Relaxed structures: amorphous Ga13Se55Te32

A learned potential made each cell by melting and quenching, and DFT then relaxed it at 0 K.

A cell of the glass, with its volume free (Ga12Se53Te31), relaxed in r2SCAN+rVV10:
96
Lattice="14.4411 0 0 0 14.4411 0 0 0 14.4411" pbc="T T T"
Te 13.931 4.862 0.422
Te 3.117 10.72 0.665
Se 11.208 14.121 0.711
Se 14.399 2.299 0.812
Te 0.257 10.648 0.767
Se 0.134 13.363 0.776
Se 7.459 1.897 1.143
Se 8.247 5.855 1.079
Ga 5.844 6 1.209
Te 7.938 11.951 1.255
Se 4.099 13.103 1.519
Te 11.174 9.561 1.584
Ga 12.278 1.489 1.862
Se 2.592 5.011 2.036
Se 12.254 7.375 2.212
Se 5.338 8.155 2.275
Se 10.971 3.378 2.423
Se 5.814 11.981 2.68
Ga 1.24 3.083 2.799
Se 4.805 4.366 2.769
Se 2.547 1.191 3.435
Se 13.38 0.204 3.606
Te 14.303 10.749 3.723
Se 9.286 14.323 3.663
Ga 9.745 2.291 4.117
Se 2.356 10.189 4.101
Te 8.771 8.177 4.448
Se 14.324 4.114 4.496
Te 6.059 7.203 4.47
Te 6.15 1.523 4.854
Se 7.815 3.451 4.947
Te 12.612 7.954 4.864
Ga 11.387 14.102 4.869
Te 3.044 12.48 5.039
Te 8.165 10.822 5.244
Ga 13.469 2.032 5.261
Se 11.47 11.827 5.612
Se 11.355 5.896 5.856
Se 1.93 7.141 5.906
Te 2.585 1.273 5.972
Te 2.734 4.612 6.048
Te 7.793 14.073 6.015
Se 11.197 1.769 6.13
Te 5.308 9.372 6.306
Te 13.807 11.374 6.696
Se 0.248 0.719 6.837
Se 5.189 5.081 6.952
Te 9.303 6.842 7.193
Se 13.42 9.038 7.443
Se 3.31 8.101 7.488
Se 2.549 12.232 7.541
Te 9.378 10.932 7.759
Se 1.644 3.984 8.275
Te 12.448 4.11 8.488
Se 4.912 1.159 8.719
Te 4.663 11.332 8.692
Te 6.417 13.581 8.761
Te 14.374 5.999 9.069
Se 10.303 14.156 9.242
Se 9.511 1.969 9.296
Te 6.868 7.861 9.297
Te 5.171 4.867 9.485
Se 7.622 10.347 9.559
Te 10.112 5.621 9.829
Se 12.541 13.951 9.86
Te 1.255 0.205 9.973
Te 2.94 6.278 10.34
Te 12.126 7.636 10.45
Se 12.755 2.91 10.808
Se 14.281 9.693 10.828
Te 3.636 1.078 11.008
Se 0.572 2.577 10.977
Se 3.746 8.631 10.975
Se 8.189 6.945 11.264
Ga 8.763 2.046 11.558
Se 10.599 10.494 12.027
Se 6.835 3.391 12.224
Ga 1.826 9.327 12.249
Se 12.807 11 12.303
Se 12.27 14.265 12.279
Se 8.535 14.148 12.424
Se 2.904 11.525 12.714
Se 6.195 13.993 12.659
Se 1.099 5.081 12.917
Se 12.012 6.957 12.856
Se 0.162 13.676 12.883
Se 10.289 2.976 13.28
Se 4.856 5.93 13.513
Ga 5.838 1.675 13.733
Te 9.77 8.603 13.729
Se 7.502 10.203 13.915
Ga 3.139 4.43 14.093
Se 3.527 2.025 14.172
Ga 8.242 3.89 14.259
Ga 9.374 0.949 14.417
Se 1.638 8.247 14.36

A cell of the glass, with its volume free (Ga14Se56Te32), relaxed in r2SCAN+rVV10:
102
Lattice="14.5938 0 0 0 14.5938 0 0 0 14.5938" pbc="T T T"
Te 14.335 8.752 0.08
Ga 0.561 12.337 0.123
Se 6.031 4.582 0.374
Ga 2.902 14.484 0.382
Se 11.604 1.133 0.601
Se 3.93 5.585 0.731
Se 12.994 11.621 0.776
Ga 9.542 2.413 0.949
Se 13.561 5.542 1.322
Te 8.929 9.719 1.286
Se 4.037 1.679 1.535
Se 7.892 0.719 1.596
Ga 11.1 5.636 1.649
Te 14.275 3.107 1.787
Se 2.446 12.531 1.76
Te 9.635 13.658 2.298
Se 9.87 3.939 2.73
Te 2.656 4.372 2.688
Se 4.375 9.547 2.707
Se 10.908 7.758 2.849
Se 1.809 6.778 2.941
Ga 13.344 11.657 3.146
Se 5.773 13.098 3.251
Se 0.3 9.85 3.655
Te 7.278 7.314 3.765
Se 2.65 1.139 3.908
Se 13.266 2.611 3.911
Se 11.101 11.029 3.922
Te 8 12.138 3.921
Ga 1.68 13.506 3.886
Se 6.133 2.651 4.134
Ga 3.733 7.781 4.111
Se 13.958 13.647 4.242
Ga 4.652 11.23 4.329
Te 14.163 7.263 4.804
Se 5.332 6.169 4.859
Te 10.203 6.87 5.17
Se 0.917 3.472 5.329
Ga 4.374 1.76 5.539
Se 2.814 12.206 5.624
Te 7.949 3.376 5.775
Ga 1.269 10.323 5.788
Te 8.093 8.979 5.874
Se 2.564 8.271 6.241
Se 11.21 0.536 6.297
Se 5.946 10.562 6.316
Te 11.704 10.634 6.32
Se 3.182 3.863 6.427
Te 13.666 4.919 6.47
Se 12.228 8.052 6.504
Te 8.768 0.329 6.796
Se 5.149 0.289 7.176
Se 1.195 0.731 7.405
Se 6.342 4.169 7.637
Se 8.892 12.378 7.629
Se 10.749 4.89 7.84
Se 0.039 10.516 7.867
Te 4.084 9.485 7.959
Se 12.182 1.145 8.431
Se 0.364 6.97 8.452
Ga 3.231 0.11 8.574
Te 7.414 7.067 8.599
Te 14.018 13.985 8.712
Ga 2.751 3.76 8.834
Se 7.055 12.477 9.098
Se 0.321 3.416 9.342
Se 3.816 5.841 9.272
Te 1.449 9.174 9.541
Se 3.2 12.574 9.608
Te 7.177 3.211 9.831
Se 10.972 8.275 9.781
Te 10.919 5.766 10.13
Te 11.459 11.652 10.077
Se 3.586 1.957 10.266
Te 8.15 9.008 10.458
Te 14.314 5.714 10.576
Se 7.926 5.577 10.691
Te 8.141 13.617 11.073
Ga 1.336 2.114 11.197
Se 5.748 10 11.291
Se 12.04 2.257 11.47
Se 13.464 10.949 11.472
Te 4.34 5.918 11.744
Se 0.364 14.51 11.72
Ga 2.512 13.112 11.778
Te 9.576 11.551 12.235
Se 2.924 7.887 12.528
Te 12.577 8.684 12.488
Te 11.247 0.138 12.92
Se 7.221 1.642 12.967
Se 1.742 11.203 12.981
Se 1.222 3.459 13.15
Te 13.195 3.778 13.097
Se 4.288 14.167 13.08
Se 8.652 3.431 13.512
Te 4.869 2.565 13.724
Se 1.152 6.798 13.771
Te 5.552 9.711 13.784
Se 10.476 6.273 13.973
Se 0.537 0.174 14.235
Te 8.213 7.461 14.391
Se 7.417 11.378 14.483

A cell of the glass, with its volume free (Ga12Se54Te32), relaxed in r2SCAN+rVV10:
98
Lattice="14.531 0 0 0 14.531 0 0 0 14.531" pbc="T T T"
Se 5.659 1.626 0.035
Ga 0.44 0.929 0.218
Te 7.423 12.8 0.357
Ga 13.654 12.037 0.527
Ga 6.875 3.528 0.822
Se 9.299 3.665 0.9
Se 4.494 11.711 0.901
Te 2.777 8.019 1.244
Te 11.101 11.179 1.42
Ga 2.682 13.226 1.424
Se 8.902 7.84 1.531
Se 2.644 3.982 1.655
Te 11.038 0.553 1.889
Ga 4.311 2.129 1.905
Se 12.274 5.376 1.887
Se 12.872 9.309 1.875
Ga 9.935 5.75 2.171
Se 0.771 12.027 2.364
Te 4.598 9.729 2.482
Se 0.399 1.478 2.6
Te 4.53 5.678 2.638
Se 7.951 12.996 2.842
Te 8.491 0.945 3.162
Se 5.964 3.407 3.228
Se 3.13 0.405 3.261
Se 0.238 7.513 3.433
Ga 14.28 13.913 3.538
Se 11.893 13.403 3.595
Se 7.133 6.901 4.203
Se 8.965 5.333 4.398
Se 5.101 13.899 4.425
Se 11.157 8.572 4.489
Te 13.677 5.63 4.872
Te 11.432 2.619 5.089
Se 3.341 6.085 5.085
Te 0.618 8.947 5.541
Te 12.674 10.332 5.464
Te 1.596 4.357 5.581
Se 2.043 12.02 5.85
Se 0.114 13.409 5.871
Te 4.477 10.002 6.243
Te 9.189 1.402 6.481
Te 10.626 6.964 6.517
Se 3.924 13.543 6.454
Se 3.977 2.611 6.576
Te 6.519 6.748 6.705
Se 2.348 0.951 6.88
Te 7.596 13.028 7.042
Se 8.395 8.329 7.266
Te 12.526 3.631 7.381
Se 3.262 8.349 7.687
Se 14.276 1.818 7.981
Se 12.013 8.56 7.992
Te 6.426 10.725 8.152
Se 0.981 10.21 8.399
Se 0.385 5.966 8.749
Se 10.234 1.164 8.806
Te 5.23 3.117 8.817
Se 9.333 5.181 8.942
Se 7.046 0.164 9.007
Se 13.86 11.755 9.027
Te 10.444 11.442 9.939
Te 4.751 0.006 10.109
Ga 9.5 3.058 10.079
Te 1.008 8.019 10.058
Te 3.24 4.558 10.198
Te 11.361 7.341 10.222
Se 5.833 6.944 10.258
Te 3.888 10.768 10.383
Te 0.176 2.281 10.634
Te 13.218 4.66 10.555
Ga 7.641 5.42 10.698
Se 8.23 11.94 10.998
Te 0.463 12.957 11.049
Se 7.072 8.818 11.077
Se 7.309 3.093 11.169
Se 13.218 8.817 11.253
Se 5.11 12.561 11.707
Se 8.485 14.167 11.791
Se 11.158 3.049 11.88
Te 1.709 10.736 12.139
Se 11.763 10.979 12.141
Se 3.939 3.334 12.355
Se 8.986 6.428 12.464
Te 3.446 7.777 13.068
Se 1.257 6.38 13.265
Se 6.353 9.12 13.3
Ga 10.344 4.675 13.432
Se 0.049 2.98 13.548
Ga 2.138 4.182 13.7
Te 10.174 9.721 13.715
Se 9.542 13.964 13.894
Se 2.439 14.439 13.958
Se 12.118 6.099 14.158
Se 13.047 14.134 14.154
Ga 7.5 7.17 14.26
Se 14.056 9.752 14.365
Se 5.821 5.489 14.461

A cell of the glass, with its volume free (Ga14Se56Te32), relaxed in r2SCAN+rVV10:
102
Lattice="14.7876 0 0 0 14.7876 0 0 0 14.7876" pbc="T T T"
Se 0.285 5.892 0.065
Se 2.054 9.288 0.143
Se 1.157 3.714 0.216
Se 5.475 7.008 0.17
Ga 4.471 9.238 0.292
Te 6.776 3.083 0.618
Se 10.406 1.214 0.692
Ga 7.643 7.927 0.778
Se 9.591 6.517 0.904
Te 6.574 13.453 0.938
Se 4.045 13.183 1.433
Se 3.082 4.323 1.593
Te 12.586 1.802 1.944
Te 4.443 2.228 1.905
Te 11.278 8.267 1.907
Te 13.466 10.715 1.916
Se 11.347 12.46 1.894
Se 12.363 4.299 2.22
Se 14.518 6.701 2.181
Se 5.441 10.311 2.235
Se 0.4 13.889 2.419
Te 1.288 8.872 2.494
Te 9.496 10.921 2.706
Se 7.215 0.112 2.919
Te 8.752 4.078 2.99
Se 7.129 8.782 2.982
Te 1.908 0.822 3.615
Se 0.326 2.817 3.681
Te 4.765 5.968 3.924
Se 2.294 5.681 4.266
Te 11.094 4.766 4.535
Te 14.363 12.613 4.474
Se 9.985 0.715 4.759
Se 11.021 7.285 4.797
Te 7.531 12.912 4.828
Se 8.259 2.363 4.852
Se 1.694 11.346 5.023
Se 5.039 12.387 4.996
Te 10.441 10.511 5.358
Se 1.456 7.622 5.47
Te 4.173 2.418 5.61
Se 5.838 4.481 5.73
Se 14.581 2.974 5.984
Te 7.556 7.112 6.088
Se 13.516 0.94 6.442
Se 8.2 10.759 6.575
Te 14.108 6.825 6.712
Se 11.196 1.033 6.787
Te 5.259 8.354 7.05
Se 6.364 0.591 7.225
Se 13.733 9.384 7.193
Ga 4.909 13.304 7.195
Ga 1.584 11.803 7.413
Se 2.621 14.041 7.471
Se 3.271 2.87 7.965
Te 10.389 5.187 8.189
Se 14.121 12.279 8.165
Se 11.191 9.813 8.448
Se 8.508 6.789 8.472
Se 2.591 9.921 8.501
Te 9.002 2.696 8.593
Te 4.368 6.247 8.64
Se 8.034 14.574 8.784
Se 5.604 11.788 8.885
Ga 5.28 2.002 8.962
Ga 0.514 8.923 9.037
Se 0.237 6.516 9.084
Te 9.253 11.171 9.475
Se 6.931 3.525 9.859
Ga 2.589 14.479 9.869
Se 0.965 1.379 10.179
Ga 6.355 13.569 10.249
Ga 14.76 12.132 10.468
Se 7.615 9.364 10.557
Se 4.703 0.505 10.802
Te 12.234 2.209 10.842
Ga 11.992 9.579 10.755
Te 4.588 7.964 10.852
Se 2.267 12.43 11.035
Se 14.374 9.8 11.148
Te 11.414 14.205 11.127
Te 2.536 4.584 11.2
Se 11.276 7.543 11.726
Se 10.681 11.363 11.729
Te 9.585 2.694 11.803
Te 2.121 7.139 12.011
Ga 9.024 8.08 12.208
Se 7.651 12.976 12.175
Se 13.623 13.437 12.201
Se 8.05 5.934 12.286
Ga 0.268 0.776 12.352
Se 4.625 4.078 12.591
Ga 5.734 6.232 12.58
Ga 6.936 10.733 12.573
Se 13.458 2.467 13.028
Se 4.631 10.475 13.009
Te 3.019 13.147 13.795
Te 7.022 0.745 13.871
Se 8.537 9.67 14.09
Se 10.228 3.21 14.206
Se 1.643 0.542 14.273
Te 12.533 9.343 14.423

A cell of the glass, with its volume free (Ga12Se54Te32), relaxed in r2SCAN+rVV10:
98
Lattice="14.4635 0 0 0 14.4635 0 0 0 14.4635" pbc="T T T"
Se 9.076 11.015 0.045
Ga 11.992 13.767 0.109
Se 9.182 3.238 0.441
Te 12.856 4.243 0.352
Te 5.112 9.912 0.374
Se 13.654 0.979 0.516
Ga 8.393 1.026 0.767
Te 3.23 4.455 0.998
Se 3.287 7.112 1
Se 12.774 11.633 1.148
Se 11.201 8.112 1.443
Se 2.529 13.43 1.478
Se 5.824 5.124 1.626
Se 2.206 11.041 1.568
Te 1.018 7.949 1.661
Se 10.266 14.339 1.876
Se 6.428 1.475 2.112
Ga 9.262 12.167 2.193
Te 7.571 8.218 2.84
Se 6.968 12.14 2.907
Te 13.334 5.429 3.278
Te 0.742 1.893 3.396
Se 10.748 10.758 3.541
Te 0.917 13.666 3.521
Te 9.588 5.525 3.831
Te 6.58 14.368 4.099
Se 11.583 3.896 4.304
Te 3.814 4.668 4.416
Se 3.614 8.795 4.559
Se 7.588 4.429 4.721
Te 5.777 7.422 4.768
Te 8.848 9.753 4.914
Se 0.281 10.259 4.936
Te 3.063 2.075 4.975
Te 4.06 11.639 5.364
Se 9.398 0.448 5.52
Se 14.082 6.686 5.517
Se 12.982 8.765 5.727
Se 12.824 13.215 5.877
Se 11.77 0.853 6.057
Te 10.044 7.815 6.611
Se 3.811 13.827 6.785
Se 4.163 5.247 6.92
Te 7.328 12.557 6.888
Se 5.692 10.57 7.007
Se 6.213 1.897 7.134
Te 1.455 10.679 7.144
Se 0.02 2.563 7.287
Te 2.968 8.343 7.317
Se 9.746 3.757 7.384
Se 1.545 13.802 7.376
Ga 8.589 1.612 7.501
Se 10.23 11.79 7.46
Te 6.678 4.815 7.598
Se 12.634 12.126 7.947
Te 0.283 4.956 7.978
Se 6.79 7.271 8.584
Te 9.488 9.781 8.765
Te 12.811 1.399 8.911
Se 2.997 2.281 9.078
Ga 5.235 1.505 9.358
Te 11.15 4.083 9.488
Ga 7.36 13.164 9.479
Se 9.173 0.405 9.553
Se 10.398 6.627 9.707
Se 13.595 7.542 9.694
Se 1.384 13.131 9.651
Se 3.514 6.061 10.222
Te 2.525 8.394 10.277
Se 5.259 13.815 10.281
Se 8.138 6.716 10.428
Ga 1.813 0.866 10.624
Te 1.396 4.401 10.649
Se 4.715 9.81 10.731
Se 6.47 3.062 10.794
Te 13.353 9.831 10.878
Se 8.135 11.377 10.876
Se 14.128 2.015 11.072
Ga 8.321 1.627 11.53
Se 14.19 6.16 11.604
Se 11.151 9.63 12.081
Se 11.302 13.63 12.325
Te 10.074 3.32 12.434
Se 5.609 7.059 12.593
Te 4.188 11.33 12.628
Se 0.446 12.495 12.595
Ga 9.186 12.668 12.663
Se 2.899 0.797 12.779
Te 4.714 3.201 12.933
Se 7.512 14.449 13.19
Se 6.987 8.733 13.551
Te 6.805 5.068 13.748
Se 0.161 8.682 13.81
Se 0.778 4.402 13.933
Te 11.358 6.427 13.985
Ga 1.03 14.323 13.997
Ga 11.375 10.017 14.446
Ga 0.392 10.971 14.383

A cell of the glass, with its volume free (Ga14Se56Te32), relaxed in r2SCAN+rVV10:
102
Lattice="14.725 0 0 0 14.725 0 0 0 14.725" pbc="T T T"
Se 4.233 0.678 0.743
Ga 5.96 4.262 0.696
Se 13.06 11.135 0.822
Se 9.826 1.98 0.87
Se 2.809 10.608 0.916
Se 7.164 13.24 0.961
Te 14.232 13.305 1.231
Ga 2.724 2.535 1.264
Se 7.936 5.385 1.448
Te 6.87 9.381 1.454
Se 1.467 6.596 1.62
Ga 8.684 0.125 1.913
Se 0.723 1.459 2.236
Ga 3.725 6.037 2.155
Se 4.404 3.737 2.6
Te 1.896 8.898 2.645
Se 10.647 13.559 2.582
Se 3.645 13.869 2.561
Te 9.336 3.665 2.696
Se 12.371 8.47 2.842
Te 13.927 3.395 3.05
Se 11.219 6.358 3.031
Te 9.271 11.438 3.108
Ga 6.088 13.479 3.094
Se 7.284 0.757 3.846
Se 4.463 7.374 4.057
Se 12.076 2.145 4.242
Se 6.138 11.483 4.444
Te 2.632 0.521 4.622
Se 8.125 7.825 4.715
Se 13.461 13.222 4.731
Te 14.35 8.588 4.78
Te 10.977 10.201 4.848
Se 3.856 11.211 4.858
Se 0.91 4.773 4.966
Te 6.377 5.944 5.078
Se 10.066 6.552 5.079
Te 9.338 0.198 5.593
Ga 13.188 0.632 5.775
Te 0.502 12.226 6.313
Te 4.546 0.326 6.511
Se 5.118 2.874 6.526
Se 13.297 7.007 6.474
Se 0.519 1.557 6.704
Te 2.729 5.897 6.672
Te 2.058 8.731 6.904
Ga 0.006 3.955 7.09
Te 9.408 11.038 7.141
Se 3.576 12.078 7.134
Se 11.628 0.059 7.527
Se 8.783 4.085 7.575
Se 7.932 0.155 7.68
Ga 7.081 2.396 7.713
Se 12.371 4.105 7.795
Se 5.723 12.038 8.058
Te 9.722 8.53 8.288
Te 12.677 8.622 8.351
Te 6.323 5.967 8.598
Se 6.422 9.865 8.565
Se 1.417 5.061 8.673
Se 0.008 12.861 8.688
Ga 0.665 0.466 8.927
Ga 12.099 1.92 8.941
Se 0.782 8.808 8.997
Se 2.97 0.883 9.509
Ga 8.714 3.631 9.909
Te 10.432 11.214 9.902
Te 4.198 7.071 10.01
Se 6.947 1.946 10.243
Ga 12.216 4.749 10.215
Se 13.919 1.545 10.462
Se 10.775 2.832 10.85
Te 10.594 13.882 10.807
Te 5.595 9.323 10.903
Se 7.477 5.462 11.025
Se 11.131 6.731 11.039
Se 3.683 4.186 11.284
Se 14.319 4.529 11.387
Se 2.523 11.503 11.432
Se 7.007 12.299 11.746
Ga 6.009 3.597 11.768
Te 5.28 14.178 11.76
Te 2.667 1.746 11.869
Te 14.368 7.074 11.918
Te 13.61 12.575 11.981
Se 2.054 7.456 12.604
Se 0.607 10.772 12.566
Se 8.872 9.509 12.657
Se 11.101 10.366 12.813
Te 8.889 13.586 12.947
Te 9.942 5.652 13.094
Te 3.207 13.226 13.262
Ga 2.984 5.356 13.388
Se 14.386 14.384 13.573
Se 6.242 2.518 13.868
Se 13.268 7.235 14.366
Te 4.98 10.218 14.368
Se 1.486 3.874 14.463
Se 8.391 8.095 14.472
Se 10.96 12.051 14.531
Te 12.204 5.008 14.584
Se 4.854 6.306 14.619
